Relaxed structures: Tl2SnF2Cl4

In Tl2SnF2Cl4, a fraction x of the Cl atoms was replaced by Br. Every composition used one cell of 9 atoms with 4 of these sites, and the atoms and the lattice relaxed.

Tl2SnF2BrCl3 (C2), relaxed in rev-vdW-DF2 (VASP):
{"group": "C2", "cell": {"a": 9.152, "b": 9.929, "c": 6.801, "beta": 131.68}, "sites": [["Br", "2b", 0, 0.2616, 0.5], ["Cl", "2b", 0, 0.7505, 0.5], ["Cl", "4c", 0.212, 0.4991, 0.0264], ["F", "4c", 0.165, 0.998, 0.4008], ["Sn", "2b", 0, 0.998, 0.5], ["Tl", "2a", 0, 0.2103, 0], ["Tl", "2a", 0, 0.7855, 0]]}

Tl2SnF2Br2Cl2 (C2/m), relaxed in rev-vdW-DF2 (VASP):
{"group": "C2/m", "cell": {"a": 9.169, "b": 9.892, "c": 6.859, "beta": 130.49}, "sites": [["Br", "4h", 0, 0.2644, 0.5], ["Cl", "4i", 0.2163, 0.5, 0.0401], ["F", "4i", 0.1602, 0, 0.3929], ["Sn", "2c", 0, 0, 0.5], ["Tl", "4g", 0, 0.2119, 0]]}

Tl2SnF2Br3Cl (Cm), relaxed in rev-vdW-DF2 (VASP):
{"group": "Cm", "cell": {"a": 9.172, "b": 10.189, "c": 6.867, "beta": 130.72}, "sites": [["Br", "2a", 0.2983, 0, 0.9869], ["Br", "4b", 0.4976, 0.2425, 0.4994], ["Cl", "2a", 0.2175, 0.5, 0.0328], ["F", "2a", 0.1605, 0, 0.393], ["F", "2a", 0.3333, 0.5, 0.5968], ["Sn", "2a", 0.4971, 0.5, 0.4953], ["Tl", "4b", 0.499, 0.2928, 0.9982]]}

Tl2SnF2Br4 (C2/m), relaxed in rev-vdW-DF2 (VASP):
{"group": "C2/m", "cell": {"a": 9.206, "b": 10.453, "c": 6.877, "beta": 131.15}, "sites": [["Br", "4h", 0, 0.2516, 0.5], ["Br", "4i", 0.2026, 0.5, 0.0037], ["F", "4i", 0.1666, 0, 0.4039], ["Sn", "2c", 0, 0, 0.5], ["Tl", "4g", 0, 0.2047, 0]]}
